Relaxed structures: amorphous Ge50As18Se32

A learned potential made each cell by melting and quenching, and DFT then relaxed it at 0 K.

A cell of the glass, with its volume free (18 As, 50 Ge and 32 Se atoms), relaxed in r2SCAN+rVV10:
100
Lattice="13.653 0 0 0 13.653 0 0 0 13.653" pbc="T T T"
Ge 3.443 7.904 0.017
As 7.259 0.936 0.327
As 6.368 12.266 0.251
Ge 8.687 11.453 0.371
Se 2.766 5.518 0.481
Ge 5.02 1.79 0.937
Ge 7.316 7.661 0.931
Se 1.342 2.159 1.293
Se 6.167 3.974 1.33
Ge 10.432 5.346 1.294
Se 10.2 2.946 1.635
As 12.787 5.867 1.656
Ge 5.101 8.821 1.781
Se 11.334 9.447 1.806
As 9.903 13.063 1.807
Se 13.631 12.312 2.096
Se 1.551 8.624 2.447
Se 8.685 6.409 2.512
Ge 4.023 4.776 2.596
Ge 13.574 0.925 2.728
Ge 6.185 12.725 2.735
Ge 12.96 8.031 2.8
Ge 11.511 11.566 2.879
As 4.809 1.015 3.287
Ge 11.774 2.498 3.33
Se 4.71 7.037 3.483
Ge 13.024 4.603 3.712
As 8.416 13.204 3.748
Se 5.294 10.802 3.895
Ge 2.931 12.908 3.987
Se 1.59 4.779 4.428
Ge 2.257 7.384 4.554
Se 8.637 10.949 4.611
Se 1.21 1.182 4.773
Se 6.775 3.792 5.244
Se 12.691 8.058 5.155
As 10.95 11.033 5.198
Ge 10.765 1.863 5.486
Se 0.679 11.141 5.568
Ge 9.087 7.952 5.677
Ge 12.264 5.787 5.766
Ge 8.953 3.438 6.13
Ge 11.151 13.222 6.242
Ge 13.641 13.294 6.234
As 6.678 7.676 6.448
Ge 5.535 11.315 6.362
Se 3.743 13.116 6.445
Se 9.894 5.65 6.451
Se 3.755 9.489 6.676
As 3.605 5.189 6.841
Ge 6.048 5.35 6.945
As 3.554 2.693 6.966
Se 12.207 2.897 7.109
Ge 2.186 11.335 7.518
Se 10.57 8.73 7.571
Se 7.147 0.878 7.679
Ge 13.24 5.945 8.099
Se 0.599 8.11 8.313
Ge 0.697 0.389 8.514
Ge 8.407 2.939 8.516
Ge 5.323 2.311 8.688
Ge 10.803 13.153 8.667
Ge 6.597 8.276 8.798
Se 7.885 10.393 8.89
As 2.213 2.22 9.02
Ge 12.231 1.495 9.131
Ge 4.243 9.062 9.051
As 6.566 4.4 9.177
As 12.318 11.215 9.191
Ge 1.165 4.408 9.264
As 3.369 5.488 9.486
Se 11.287 5.714 9.464
Ge 8.486 13.513 9.596
Ge 9.625 8.796 9.747
Ge 2.364 7.703 9.901
As 8.156 6.824 10.082
Se 4.238 11.239 10.054
Ge 0.386 12.514 10.409
As 9.143 1.982 10.697
As 5.051 0.956 10.757
Ge 7.312 11.704 10.967
Ge 11.327 10.025 11.122
Ge 12.05 2.48 11.459
Ge 2.2 11.109 11.461
Se 0.364 4.294 11.575
Ge 12.291 6.187 11.597
Ge 6.951 2.107 11.819
Se 5.048 7.876 11.81
Se 9.894 11.975 11.923
Ge 3.675 4.593 12.033
Ge 1.615 8.722 12.064
As 13.079 0.193 12.233
Ge 7.05 6.642 12.322
Ge 3.608 2.145 12.404
Ge 6.126 4.371 12.548
Se 10.182 5.359 12.578
Ge 12.775 8.491 12.769
Ge 1.64 0.767 12.999
Se 8.749 9.174 13.369
Se 2.755 12.292 13.474

A cell of the glass, with its volume free (18 As, 50 Ge and 32 Se atoms), relaxed in r2SCAN+rVV10:
100
Lattice="13.6436 0 0 0 13.6436 0 0 0 13.6436" pbc="T T T"
Ge 0.255 12.488 0.067
As 12.545 10.426 0.153
Ge 5.583 12.634 0.706
Ge 12.191 0.475 0.766
Se 11.992 7.006 0.952
As 4.262 1.06 1.403
Se 3.723 10.899 1.399
Se 2.444 5.341 1.586
As 9.28 9.487 1.62
As 8.582 4.777 1.783
Se 12.985 2.307 1.996
Ge 1.704 12.16 2.083
Ge 1.467 7.82 2.242
As 8.229 2.385 2.309
Ge 6.094 7.991 2.312
Ge 11.21 10.838 2.312
Se 10.51 13.217 2.326
Ge 6.19 5.454 2.354
Ge 11.087 5.248 2.571
Ge 5.656 2.731 2.653
Se 6.782 12.448 2.976
Ge 3.23 0.038 3.323
Ge 3.832 8.187 3.35
Ge 7.512 10.015 3.296
Se 0.801 10.344 3.451
Ge 2.405 4.4 3.868
Se 10.122 7.117 3.925
Ge 11.957 0.999 3.975
Ge 9.792 2.334 4.283
Ge 2.893 2.066 4.595
As 0.014 4.709 4.566
As 12.219 10.595 4.565
Ge 4.924 12.242 4.581
As 0.523 7.082 4.707
Se 6.443 5.636 4.812
Ge 4.1 6.162 4.797
Ge 11.965 8.118 5.049
Se 5.21 2.323 5.094
Ge 4.208 9.807 5.213
Se 8.977 10.39 5.25
Ge 8.313 0.947 5.877
Ge 9.519 4.372 5.937
Se 0.677 13.15 6.18
As 2.035 10.028 6.441
As 6.252 13.221 6.469
Ge 1.502 1.682 6.574
Ge 13.592 3.628 6.808
As 5.924 8.86 6.786
Se 11.354 2.705 6.915
Ge 1.638 7.636 6.866
Ge 7.279 10.91 6.863
Se 3.397 6.039 7.106
Se 7.807 2.971 7.273
Se 11.403 7.51 7.31
Se 9.854 13.395 7.416
As 4.058 12.693 8.15
Ge 12.809 13.218 8.197
Ge 13.453 6.983 8.486
Ge 2.652 1.055 8.625
Ge 3.104 10.472 8.57
Se 0.325 4.658 8.897
Se 12.952 10.799 8.907
Ge 9.674 2.644 8.982
As 4.83 8.816 9.05
As 8.318 10.491 9.075
Se 4.136 2.738 9.318
Ge 8.078 6.763 9.309
Se 10.133 5.154 9.543
Ge 8.803 12.823 9.465
Se 6.296 5.257 9.853
Se 0.68 0.73 10.002
Ge 10.529 9.01 10.25
Ge 1.307 10.565 10.203
Se 7.091 0.61 10.278
Ge 5.281 12.627 10.273
Ge 6.254 10.338 10.371
As 12.692 7.55 10.829
Se 10.805 12.894 11.007
Se 11.818 2.555 11.317
Ge 1.571 12.638 11.502
Ge 3.493 3.314 11.552
Se 2.903 5.614 11.568
Se 8.81 7.671 11.668
Ge 10.641 4.551 11.868
Ge 0.304 9.261 11.975
Se 3.791 13.465 11.994
Ge 10.642 10.69 12.215
Ge 6.338 5.354 12.303
Ge 7.265 9.443 12.438
Ge 10.577 1.086 12.696
Ge 12.61 5.842 12.65
Ge 3.781 9.866 12.73
Se 1.615 2.471 12.767
Se 5.442 3.04 12.796
Ge 8.472 4.149 13.01
Ge 1.242 4.797 13.099
Se 2.035 8.186 13.204
As 8.326 1.665 13.491
As 5.519 8.267 13.561
As 8.626 11.166 13.558

A cell of the glass, with its volume free (18 As, 50 Ge and 32 Se atoms), relaxed in r2SCAN+rVV10:
100
Lattice="13.6237 0 0 0 13.6237 0 0 0 13.6237" pbc="T T T"
As 0.315 8.854 0.042
As 11.515 9.024 0.233
Se 13.158 3.093 0.441
Ge 13.215 13.519 0.647
Se 6.045 4.523 0.881
As 0.363 6.528 0.855
Se 4.522 8.068 1.438
Ge 4.065 5.685 1.543
Ge 5.787 12.562 1.639
Ge 8.554 10.124 1.789
As 0.996 10.31 1.977
Ge 3.403 13.419 1.97
Se 7.389 0.887 2.116
Se 3.801 2.152 2.149
Se 9.182 4.431 2.104
Ge 7.565 6.413 2.185
Ge 11.432 8.132 2.542
Se 10.084 12.16 2.497
Ge 11.476 5.434 2.583
Ge 2.61 8.615 2.736
Se 1.202 6.713 3.144
As 0.009 13.57 3.149
Se 6.646 11.014 3.265
Se 9.227 8.48 3.483
Ge 5.717 1.958 3.554
As 13.129 9.581 3.807
Ge 3.914 5.091 3.95
Ge 12.115 11.773 3.876
Se 13.591 3.848 3.997
Ge 2.248 12.705 4.119
Ge 8.331 13.061 4.134
Ge 8.938 3.733 4.502
As 6.179 4.179 4.529
Ge 12.687 1.712 4.64
As 10.21 1.56 4.695
Se 3.553 9.27 4.934
Ge 2.169 3.688 5.061
Se 10.429 5.626 5.073
Se 5.605 0.214 5.196
Ge 2.412 1.246 5.49
Ge 4.419 7.023 5.462
Se 6.756 7.62 5.89
Se 11.21 12.105 6.053
Ge 1.356 9.051 6.31
Se 0.259 1.201 6.643
As 0.037 6.055 6.773
Se 7.775 11.182 6.816
Ge 5.824 3.522 6.926
Ge 4.463 1.419 6.981
Ge 11.466 4.8 7.148
Se 10.513 8.551 7.076
Se 1.577 11.509 7.053
Ge 9.647 1.511 7.167
As 1.799 4.458 7.424
Ge 3.509 6.239 7.591
Ge 5.782 9.805 7.613
Se 8.081 3.285 7.759
Ge 12.83 11.713 7.807
Ge 8.082 13.298 8.036
Ge 7.386 6.722 8.16
Ge 11.759 2.482 8.342
Ge 10.019 6.482 8.352
Ge 12.355 9.313 8.409
Se 2.524 8.25 8.528
Ge 5.447 5.252 8.717
Ge 5.766 0.323 8.81
Ge 0.211 7.368 8.824
Ge 9.069 10.244 9.021
Ge 2.296 11.992 9.397
Se 1.227 0.473 9.481
As 4.802 11.82 9.534
Se 6.819 8.618 9.588
Ge 12.445 13.434 9.716
Se 9.201 12.602 10.018
As 0.314 4.169 10.397
Se 11.393 9.537 10.612
Se 6.303 1.75 10.668
As 11.508 3.599 10.662
Ge 10.979 6.135 10.706
As 13.451 6.502 11.05
As 1.38 10.356 10.966
Ge 4.725 4.746 11.139
Ge 12.802 11.456 11.272
Se 3.339 6.767 11.592
As 2.687 1.492 11.929
Ge 4.681 12.344 11.936
Se 8.687 4.111 12.062
Ge 12.141 1.497 12.417
Ge 6.829 5.528 12.357
As 5.042 1.105 12.601
Ge 1.353 3.485 12.603
As 2.726 11.187 12.863
Ge 10.175 5.892 13.076
Se 9.923 1.286 13.317
Se 6.376 11.346 13.278
Ge 2.371 5.572 13.4
Se 8.096 7.413 13.405
Ge 9.597 12.558 13.485
Ge 11.903 11.501 13.564
Ge 1.964 13.421 13.572

A cell of the glass, with its volume free (18 As, 50 Ge and 32 Se atoms), relaxed in r2SCAN+rVV10:
100
Lattice="13.6491 0 0 0 13.6491 0 0 0 13.6491" pbc="T T T"
Ge 7.688 1.865 0.087
Ge 6.726 13.21 0.28
As 12.358 3.162 0.389
Ge 4.223 3.368 0.687
Se 9.477 10.318 0.81
Se 0.093 13.351 0.965
Ge 10.538 6.629 1.072
Se 3.327 8.461 1.081
Ge 9.276 2.991 1.61
Ge 2.988 10.803 1.56
Se 3.761 1.258 1.769
As 11.206 1.514 1.873
Ge 12.936 6.838 1.923
Se 3.897 5.015 2.327
Ge 0.722 11.506 2.31
Ge 13.306 9.267 2.453
Ge 6.466 6.148 2.576
Ge 6.69 12.643 2.718
Se 0.557 3.883 3.01
Se 9.214 6.639 3.166
Ge 4.471 11.712 3.375
Se 7.375 1.114 3.549
As 7.882 10.551 3.64
Ge 9.011 4.282 3.709
Se 1.699 8.606 3.732
Ge 12.318 2.587 3.791
Se 5.152 7.815 4.07
Ge 4.529 3.342 4.23
Se 11.804 9.362 4.383
Ge 0.914 12.536 4.544
Se 6.83 4.573 4.729
As 5.719 10.041 4.756
As 3.274 13.167 4.95
Se 10.35 13.278 4.854
Ge 13.37 0.964 5.26
Ge 1.181 4.412 5.256
Ge 10.789 3.717 5.4
Ge 0.174 8.738 5.529
Ge 6.173 1.398 5.729
Se 3.426 4.975 5.74
Ge 8.747 11.711 5.663
Se 11.293 6.051 5.816
Ge 13.607 6.349 6.239
Ge 5.714 6.637 6.392
Ge 0.689 10.97 6.449
As 6.526 12.628 6.47
Se 0.901 2.488 6.654
Ge 11.605 0.261 6.81
As 3.083 11.672 6.908
Se 3.64 8.143 7.107
As 10.048 10.315 7.315
Ge 5.255 10.237 7.359
Se 7.628 7.924 7.529
As 8.073 1.977 7.61
Ge 10.532 2.463 7.637
Ge 12.214 11.603 7.742
Se 4.024 1.589 8.079
Se 5.587 4.908 8.547
Ge 7.553 13.396 8.503
Ge 0.606 6.493 8.622
Ge 10.775 4.758 8.891
Se 0.653 13.625 8.987
Ge 9.144 11.68 9.132
Ge 3.122 13.092 9.062
Ge 2.546 7.895 9.191
Ge 7.261 6.475 9.386
Ge 7.173 3.328 9.479
As 0.975 4.256 9.551
Se 12.426 7.75 9.618
Se 1.899 10.14 9.677
Ge 13.123 10.218 9.838
Se 10.876 13.06 10.001
Ge 5.229 1.833 10.127
As 8.779 4.885 10.509
Se 6.219 13.3 10.474
Se 5.653 9.929 10.588
As 12.474 4.273 10.762
As 3.124 4.632 10.838
Ge 7.995 10.462 10.934
Se 9.393 8.507 11.097
Ge 0.726 0.82 11.212
Ge 5.935 7.644 11.191
As 3.467 7.054 11.345
As 3.27 1.457 11.666
Se 9.039 1.819 11.749
Ge 12.158 1.996 11.841
Ge 12.069 6.505 11.957
Se 12.789 10.722 12.17
Ge 10.5 13.478 12.418
Ge 0.87 12.421 12.572
As 2.31 3.404 12.832
Ge 1.795 8.541 12.824
As 3.193 11.557 12.882
Ge 8.557 11.876 12.868
Se 6.263 3.72 13.146
Se 0.499 6.374 13.381
Ge 9.011 8.188 13.449
Ge 4.275 13.638 13.434
As 10.274 4.487 13.546
Se 6.645 7.617 13.516

A cell of the glass, with its volume free (18 As, 50 Ge and 32 Se atoms), relaxed in r2SCAN+rVV10:
100
Lattice="13.6574 0 0 0 13.6574 0 0 0 13.6574" pbc="T T T"
Se 9.339 1.365 0.103
Se 4.742 5.426 0.15
Ge 12.559 4.417 0.35
Se 3.337 1.925 0.374
Ge 10.059 11.285 0.465
As 1.1 5.442 0.841
As 1.557 9.05 0.911
Ge 11.487 1.092 1.243
Ge 9.429 7.62 1.334
Ge 4.998 3.366 1.413
Ge 7.347 8.91 1.409
As 8.665 5.221 1.524
As 7.888 11.324 1.685
Ge 1.525 3.072 1.755
As 11.847 12.317 1.777
Se 4.27 11.582 1.919
Ge 10.896 4.41 2.225
Se 0.978 0.228 2.66
As 3.27 7.15 2.74
Ge 7.278 2.525 2.781
Ge 5.455 8.307 3.031
Se 5.911 0.471 3.085
As 0.871 10.01 3.076
Ge 2.29 11.946 3.157
Se 10.644 8.385 3.267
Ge 11.616 2.34 3.425
Se 3.528 3.448 3.411
Ge 11.448 6.207 3.813
Se 0.191 6.225 3.893
Ge 10.637 12.393 3.901
As 8.56 11.016 4.086
Se 6.456 6.409 4.35
As 9.691 0.986 4.381
Ge 2.665 8.864 4.413
Ge 3.904 5.579 4.556
Ge 7.571 13.258 4.571
Ge 0.575 0.134 5.039
As 4.923 9.81 5.148
Se 6.786 3.283 5.315
Se 2.622 12.566 5.479
Ge 4.902 1.522 5.576
Se 0.795 2.435 5.596
Ge 12.315 12.287 5.737
Se 10.306 5.814 5.861
Ge 0.741 6.229 6.233
Ge 5.801 7.765 6.298
Ge 1.299 8.621 6.441
Se 6.569 13.409 6.723
Ge 10.138 1.533 6.796
Ge 12.363 2.78 6.81
Ge 2.736 4.653 6.833
Ge 12.305 5.251 7.028
Ge 13.425 10.528 7.115
Ge 7.387 2.192 7.556
As 7.793 8.44 7.568
Se 11.607 9.028 7.58
Ge 4.325 10.709 7.609
Se 11.003 13.046 7.579
Ge 4.139 6.556 7.738
Se 4.976 3.093 7.988
Se 2.912 8.618 8.232
Se 1.362 0.352 8.61
Se 6.423 10.053 8.768
Ge 13.488 2.208 8.955
Se 8.532 4.563 8.957
Ge 0.268 11.961 9.186
Se 1.38 3.998 9.297
Se 11.918 5.697 9.313
Ge 7.439 6.718 9.357
Ge 12.331 8.02 9.637
Se 4.804 13.571 9.759
Se 5.184 6.302 9.885
Se 9.645 10.512 10.027
Se 8.9 0.12 10.204
Ge 4.425 2.31 10.203
As 2.156 10.834 10.261
Ge 0.75 8.843 11.01
As 12.433 12.84 11.131
Ge 6.612 0.226 11.231
Ge 12.395 1.677 11.179
Ge 8.234 3.653 11.164
Ge 10.471 8.648 11.226
Ge 2.225 2.855 11.393
Ge 9.928 1.941 11.5
Se 2.611 7.361 11.45
Ge 8.355 7.426 11.565
Ge 5.133 10.386 11.711
Ge 10.036 12.094 11.69
As 6.228 2.52 11.974
As 2.366 12.434 12.145
Se 11.344 5.56 12.305
Ge 2.578 5.13 12.579
Ge 8.982 5.363 12.761
Se 6.445 8.426 12.796
Se 6.567 12.145 12.794
Ge 13.479 9.888 13.049
As 0.151 12.333 13.107
As 13.251 2.059 13.467
As 11.148 9.122 13.54
Ge 3.317 10.587 13.609

A cell of the glass, with its volume free (18 As, 50 Ge and 32 Se atoms), relaxed in r2SCAN+rVV10:
100
Lattice="13.5808 0 0 0 13.5808 0 0 0 13.5808" pbc="T T T"
As 3.762 9.845 0.175
As 7.577 9.687 0.328
Se 9.435 4.918 0.588
Ge 2.633 6.308 0.619
Ge 6.775 12.032 0.65
Se 3.104 3.876 0.778
Se 12.976 2.782 1.165
As 5.665 8.588 1.246
Ge 9.221 2.476 1.355
Se 6.72 2.783 1.427
Se 13.576 6.253 1.385
Ge 9.682 8.336 1.39
As 1.404 12.474 1.639
Ge 13.068 0.431 1.683
Se 11.226 10.46 1.71
Ge 3.547 0.176 1.774
Ge 9.574 12.319 2.31
As 5.374 12.122 2.697
Ge 13.267 4.474 2.912
Ge 1.99 8.304 3.027
Se 4.159 6.55 3.382
Se 7.821 6.603 3.439
Se 3.628 1.749 3.53
Ge 11.48 13.434 3.495
Ge 9.639 3.252 3.779
As 11.073 5.315 3.805
As 6.756 0.116 4.039
Ge 1.352 12.049 4.02
Ge 6.045 7.848 4.326
Ge 6.381 10.386 4.267
Se 2.842 10.237 4.411
As 8.392 11.865 4.525
Ge 1.475 3.925 4.596
As 12.6 11.657 4.844
Se 10.976 1.62 5.009
Ge 2.755 0.161 5.238
Se 7.816 3.552 5.344
As 0.869 7.553 5.293
Ge 3.438 5.333 5.388
Ge 8.467 6.509 5.861
Se 9.332 9.095 5.86
Ge 5.165 13.226 5.974
As 1.32 2.009 6.189
Ge 0.228 5.347 6.188
Ge 11.388 5.511 6.227
As 3.039 7.559 6.383
Se 5.555 10.865 6.532
Ge 8.22 1.413 6.586
Ge 13.314 9.408 6.554
As 4.761 3.715 6.657
Se 6.214 7.295 6.677
Ge 11.241 8.011 6.937
Ge 12.995 12.682 7.093
Se 1.77 12.349 7.545
Ge 12.84 1.575 7.63
As 5.906 1.017 7.896
Ge 2.809 2.917 7.917
Ge 11.32 3.679 7.906
Ge 7.855 9.945 7.898
Se 8.857 12.154 8.288
As 1.302 4.939 8.41
Ge 9.169 2.689 8.579
Ge 5.284 5.323 8.554
As 2.608 7.039 8.7
Ge 0.694 8.709 8.745
Se 12 11.393 8.848
Se 7.735 4.64 9.241
Se 10.339 7.963 9.155
Ge 6.987 13.063 9.468
Ge 12.649 5.043 9.57
Ge 4.008 1.49 9.706
Se 3.927 10.032 9.718
Se 0.087 1.438 9.857
Ge 0.573 10.968 9.948
Ge 12.546 7.483 9.97
Ge 1.84 13.295 9.971
Se 4.453 3.839 10.63
Se 9.787 1.869 10.73
Ge 5.858 11.131 10.684
Ge 6.79 3.426 11.201
Se 5.914 7.414 11.346
Ge 7.607 1.025 11.417
As 7.597 9.42 11.423
Ge 3.783 8.589 11.628
Ge 9.974 5.437 11.729
Se 2.082 6.935 11.78
Se 12.339 4.593 11.909
Se 9.463 11.642 11.892
Se 13.403 10.142 12.297
Ge 12.757 7.523 12.488
Se 1.895 0.776 12.61
Se 10.25 7.915 12.553
Ge 1.349 3.235 12.814
As 4.814 11.908 12.766
Ge 4.288 0.962 13.011
Se 12.023 0.121 13.104
Ge 11.533 11.384 13.065
Ge 7.082 4.585 13.488
Ge 5.329 6.425 13.577
Ge 8.75 13.492 13.557
